Relaxed structures: Pnma Sr3SiO(010) on F-43m SiC(100)

2 cells of Sr3SiO(010) on 10 of SiC(100), with [10-1] along [02-1]; the film is strained by −3.2% and −3.4% in the plane and +2.3% along its normal. The learned potential PET-MAD placed the film on the substrate, for up to three pairs of terminations. DFT then relaxed up to 6 Å on each side of the interface, with the rest of the substrate held and the rest of the film rigid, and the same atoms of each slab alone.

The strained slab of Pnma Sr3SiO(010) alone (20 O, 20 Si and 60 Sr atoms), relaxed in r2SCAN+rVV10:
100
Lattice="-3.0762 9.2285 0 -9.2285 -3.0762 0 0 0 40.32" pbc="T T F"
Sr -4.15 -0.384 7.374
Sr -10.287 2.702 7.374
Sr -8.6 -2.771 7.452
Sr -5.525 3.381 7.451
O -5.718 1.172 7.585
O -2.635 7.325 7.585
Sr -6.609 0.777 9.757
Sr -3.53 6.928 9.755
Sr -2.124 2.487 9.982
Sr -8.275 5.563 9.982
Si -8.09 -2.188 10.407
Si -3.52 -0.668 10.373
Si -9.673 2.408 10.375
Si -5.015 3.964 10.406
Sr -1.146 0.099 12.425
Sr -7.298 3.176 12.427
Sr -8.911 0.148 12.461
Sr -5.834 6.3 12.46
O -1.973 2.394 12.601
O -8.126 5.47 12.601
O -6.621 0.874 12.709
O -3.545 7.026 12.709
Sr -5.894 -1.451 12.806
Sr -4.282 1.556 12.769
Sr -10.434 4.633 12.769
Sr -2.818 4.702 12.806
Si -8.135 -2.312 15.188
Si -3.608 -0.731 15.188
Sr -6.901 1.07 15.187
Si -9.76 2.346 15.188
Sr -1.638 2.288 15.186
Si -5.059 3.84 15.188
Sr -7.791 5.364 15.186
Sr -3.825 7.223 15.187
Sr -6.073 -1.505 17.457
Sr -4.198 1.402 17.454
Sr -10.35 4.479 17.454
Sr -2.997 4.647 17.457
O -6.588 0.884 17.76
O -1.974 2.423 17.76
O -8.126 5.499 17.76
O -3.512 7.037 17.76
Sr -0.954 0.198 18.06
Sr -8.98 0.368 18.061
Sr -7.106 3.274 18.06
Sr -5.903 6.52 18.061
Si -8.118 -2.073 20.333
Si -3.416 -0.577 20.332
Sr -6.274 0.702 20.33
Si -9.569 2.499 20.332
Sr -2.308 2.562 20.331
Si -5.042 4.079 20.333
Sr -8.46 5.639 20.331
Sr -3.198 6.854 20.33
Sr -0.954 0.198 22.601
Sr -8.979 0.366 22.6
Sr -7.106 3.274 22.601
Sr -5.903 6.518 22.6
O -6.588 0.885 22.903
O -1.974 2.422 22.903
O -8.126 5.498 22.903
O -3.512 7.037 22.903
Sr -6.072 -1.505 23.205
Sr -4.197 1.401 23.206
Sr -10.35 4.478 23.206
Sr -2.996 4.647 23.205
Si -8.135 -2.312 25.476
Si -3.608 -0.731 25.476
Sr -6.901 1.07 25.475
Si -9.76 2.346 25.476
Sr -1.638 2.288 25.474
Si -5.059 3.84 25.476
Sr -7.791 5.364 25.474
Sr -3.825 7.223 25.475
Sr -6.127 -1.503 27.729
Sr -4.182 1.337 27.741
Sr -10.334 4.413 27.741
Sr -3.051 4.649 27.729
O -6.555 0.881 27.979
O -3.479 7.033 27.979
O -1.998 2.45 28.075
O -8.15 5.526 28.075
Sr -0.907 0.188 28.389
Sr -8.949 0.393 28.404
Sr -7.059 3.264 28.389
Sr -5.873 6.545 28.404
Si -8.168 -1.941 30.56
Si -3.191 -0.549 30.59
Si -9.343 2.527 30.59
Sr -2.466 2.635 30.591
Si -5.092 4.211 30.56
Sr -8.618 5.711 30.591
Sr -6.002 0.562 30.892
Sr -2.926 6.714 30.892
Sr -0.837 0.152 32.84
Sr -8.852 0.351 32.759
Sr -6.989 3.228 32.84
Sr -5.776 6.504 32.759
O -6.827 1.087 33.023
O -3.751 7.239 33.023

The interface (90 C, 20 O, 110 Si and 60 Sr atoms), relaxed in r2SCAN+rVV10:
280
Lattice="-3.0762 9.2285 0 -9.2285 -3.0762 0 0 0 60.48" pbc="T T F"
C -4.616 0.035 7.015
C -7.692 3.111 7.015
C -1.539 3.111 7.015
C -10.768 6.187 7.015
C -4.616 6.187 7.015
Si -9.495 0.005 8.172
Si -5.89 0.003 8.174
Si -3.343 0.005 8.172
Si -8.966 3.08 8.174
Si -6.419 3.081 8.172
Si -2.813 3.08 8.174
Si -12.042 6.156 8.174
Si -9.495 6.157 8.172
Si -5.89 6.156 8.174
Si -3.343 6.157 8.172
C -9.232 -1.535 9.223
C -6.149 -1.536 9.223
C -9.225 1.54 9.223
C -6.156 1.541 9.223
C -3.073 1.54 9.223
C -9.232 4.617 9.223
C -6.149 4.617 9.223
C -3.08 4.617 9.223
C -6.156 7.693 9.223
C -3.073 7.693 9.223
Si -7.69 -1.525 10.321
Si -7.69 1.529 10.323
Si -1.538 1.529 10.323
Si -10.766 1.551 10.321
Si -4.614 1.551 10.321
Si -10.766 4.606 10.323
Si -7.69 4.627 10.321
Si -4.614 4.605 10.323
Si -7.69 7.682 10.323
Si -4.614 7.704 10.321
C -7.69 0.002 11.401
C -4.616 0.002 11.396
C -1.538 0.002 11.401
C -10.767 3.078 11.401
C -7.692 3.078 11.396
C -4.614 3.078 11.401
C -1.54 3.078 11.396
C -10.768 6.154 11.396
C -7.69 6.154 11.401
C -4.616 6.154 11.396
Si -9.23 0 12.492
Si -6.152 0 12.493
Si -3.078 0 12.492
Si 0 0 12.493
Si -9.228 3.077 12.493
Si -6.154 3.076 12.492
Si -3.076 3.077 12.493
Si -9.23 6.153 12.492
Si -6.152 6.153 12.493
Si -3.078 6.153 12.492
C -9.229 -1.538 13.571
C -6.152 -1.538 13.571
C -9.229 1.538 13.571
C -6.152 1.538 13.571
C -3.076 1.538 13.571
C -9.229 4.614 13.571
C -6.152 4.614 13.571
C -3.076 4.614 13.571
C -6.152 7.69 13.571
C -3.076 7.69 13.571
Si -7.69 -1.538 14.659
Si -4.614 -1.538 14.659
Si -7.69 1.538 14.659
Si -4.614 1.538 14.659
Si -1.538 1.538 14.659
Si -10.767 4.614 14.659
Si -7.69 4.614 14.659
Si -4.614 4.614 14.659
Si -1.538 4.614 14.659
Si -4.614 7.69 14.659
C -7.69 0 15.746
C -4.614 0 15.746
C -1.538 0 15.746
C -10.767 3.076 15.746
C -7.69 3.076 15.746
C -4.614 3.076 15.746
C -1.538 3.076 15.746
C -10.767 6.152 15.746
C -7.69 6.152 15.746
C -4.614 6.152 15.746
Si -9.229 0 16.834
Si -6.152 0 16.834
Si -3.076 0 16.834
Si 0 0 16.834
Si -9.229 3.076 16.834
Si -6.152 3.076 16.834
Si -3.076 3.076 16.834
Si -9.229 6.152 16.834
Si -6.152 6.152 16.834
Si -3.076 6.152 16.834
C -9.229 -1.538 17.921
C -6.152 -1.538 17.921
C -9.229 1.538 17.921
C -6.152 1.538 17.921
C -3.076 1.538 17.921
C -9.229 4.614 17.921
C -6.152 4.614 17.921
C -3.076 4.614 17.921
C -6.152 7.69 17.921
C -3.076 7.69 17.921
Si -7.69 -1.538 19.009
Si -4.614 -1.538 19.009
Si -7.69 1.538 19.009
Si -4.614 1.538 19.009
Si -1.538 1.538 19.009
Si -10.767 4.614 19.009
Si -7.69 4.614 19.009
Si -4.614 4.614 19.009
Si -1.538 4.614 19.009
Si -4.614 7.69 19.009
C -7.69 0 20.097
C -4.614 0 20.097
C -1.538 0 20.097
C -10.767 3.076 20.097
C -7.69 3.076 20.097
C -4.614 3.076 20.097
C -1.538 3.076 20.097
C -10.767 6.152 20.097
C -7.69 6.152 20.097
C -4.614 6.152 20.097
Si -9.225 -3.062 21.196
Si -9.23 -0.006 21.208
Si -6.155 0.004 21.192
Si -3.079 0.001 21.182
Si -9.232 3.071 21.188
Si -6.15 3.067 21.19
Si -3.071 3.074 21.188
Si -9.234 6.153 21.185
Si -6.157 6.157 21.177
Si -3.068 6.158 21.176
C -6.156 4.618 22.248
C -3.053 4.624 22.249
C -9.235 -1.537 22.324
C -6.168 -1.532 22.276
C -9.226 1.536 22.291
C -6.147 1.529 22.292
C -3.075 1.529 22.275
C -9.24 4.614 22.253
C -6.164 7.696 22.261
C -3.064 7.699 22.254
Si -7.705 4.602 23.322
Si -4.598 4.642 23.301
Si -4.604 7.678 23.318
Si -7.676 -1.53 23.419
Si -7.682 1.537 23.394
Si -4.596 1.536 23.381
Si -1.576 1.512 23.405
Si -10.767 1.563 23.383
Si -10.764 4.615 23.366
Si -7.711 7.675 23.353
C -7.682 3.09 24.432
C -4.598 3.114 24.38
C -7.714 6.132 24.403
C -4.612 6.168 24.387
C -1.531 -0.06 24.471
C -7.675 0.031 24.518
C -4.59 -0.008 24.486
C -10.767 3.103 24.467
C -1.6 3.071 24.48
C -10.761 6.147 24.489
Si -3.05 -0.502 25.464
Si -9.295 -0.178 25.523
Si -6.118 3.268 25.459
Si -3.144 3.399 25.522
Si -9.203 5.895 25.508
Si -6.163 6.067 25.487
Si -3.121 6.17 25.533
Si -9.226 -3.057 25.604
Si -9.185 3.148 25.585
Si -6.085 0.075 25.666
O -3.071 7.698 26.397
C -9.288 -1.58 26.696
C -5.705 1.88 26.711
C -3.143 4.75 26.662
C -9.126 4.614 26.766
C -6.288 7.446 26.752
Sr -5.327 4.579 28.044
Sr -4.141 0.268 28.148
Sr -7.952 0.511 28.064
O -5.967 1.962 28.102
Sr -10.835 3.185 28.185
Sr -8.593 6.172 28.75
Sr -0.473 0.03 28.786
Sr -1.513 3.338 30.54
Sr -5.948 2.103 30.561
Si -7.582 -1.151 30.673
Si -8.927 3.299 30.724
Si -2.906 0.666 30.892
Si -4.295 4.783 30.909
Sr -5.199 7.29 32.533
Sr -5.178 -0.455 32.775
Sr -9.833 5.776 32.862
Sr -2.087 5.859 32.853
Sr -8.264 1.088 32.963
O -5.984 1.889 33.131
O -1.354 3.494 33.111
Sr -0.606 1.086 33.236
Sr -6.789 4.282 33.215
O -7.482 6.576 33.252
O -2.945 8.042 33.266
Sr -3.677 2.724 33.398
Si -7.614 -1.153 35.645
Si -2.957 0.472 35.645
Sr -10.38 0.69 35.643
Sr -6.092 1.583 35.644
Si -9.109 3.548 35.645
Si -4.538 4.999 35.645
Sr -7.304 6.842 35.643
Sr -3.016 7.735 35.644
Sr -0.823 1.063 37.914
Sr -3.73 2.939 37.911
Sr -6.975 4.14 37.914
Sr -9.883 6.015 37.911
O -5.953 1.919 38.217
O -1.339 3.457 38.218
O -7.491 6.533 38.218
O -2.877 8.072 38.217
Sr -4.934 -0.304 38.518
Sr -8.177 0.897 38.519
Sr -11.086 2.773 38.518
Sr -5.1 7.05 38.519
Si -7.369 -1.161 40.79
Si -2.8 0.291 40.791
Sr -5.812 2.253 40.787
Sr -1.522 3.145 40.788
Si -8.952 3.367 40.791
Si -4.293 4.991 40.79
Sr -11.964 5.33 40.787
Sr -7.675 6.221 40.788
Sr -4.934 -0.303 43.058
Sr -8.177 0.899 43.058
Sr -11.086 2.773 43.058
Sr -5.101 7.052 43.058
O -5.953 1.918 43.361
O -1.339 3.458 43.361
O -7.492 6.534 43.361
O -2.877 8.071 43.361
Sr -0.822 1.064 43.663
Sr -3.731 2.94 43.663
Sr -6.974 4.14 43.663
Sr -9.883 6.016 43.663
Si -7.614 -1.153 45.934
Si -2.957 0.472 45.934
Sr -10.38 0.69 45.932
Sr -6.092 1.583 45.933
Si -9.109 3.548 45.934
Si -4.538 4.999 45.934
Sr -7.304 6.842 45.932
Sr -3.016 7.735 45.933
Sr -0.865 1.03 48.186
Sr -3.757 3.001 48.198
Sr -7.017 4.106 48.186
Sr -9.909 6.077 48.198
O -5.929 1.942 48.436
O -2.853 8.094 48.436
O -1.342 3.421 48.532
O -7.494 6.497 48.532
Sr -4.902 -0.268 48.846
Sr -11.055 2.808 48.846
Sr -8.137 0.896 48.861
Sr -5.061 7.048 48.861
Si -7.172 -1.048 51.048
Si -2.761 0.155 51.018
Sr -1.606 2.992 51.048
Si -8.913 3.232 51.018
Si -4.095 5.104 51.048
Sr -7.758 6.068 51.048
Sr -5.678 2.529 51.349
Sr -11.83 5.605 51.349
Sr -8.085 0.987 53.216
Sr -5.008 7.139 53.216
Sr -4.868 -0.196 53.297
Sr -11.02 2.88 53.297
O -6.023 1.614 53.48
O -2.947 7.766 53.48
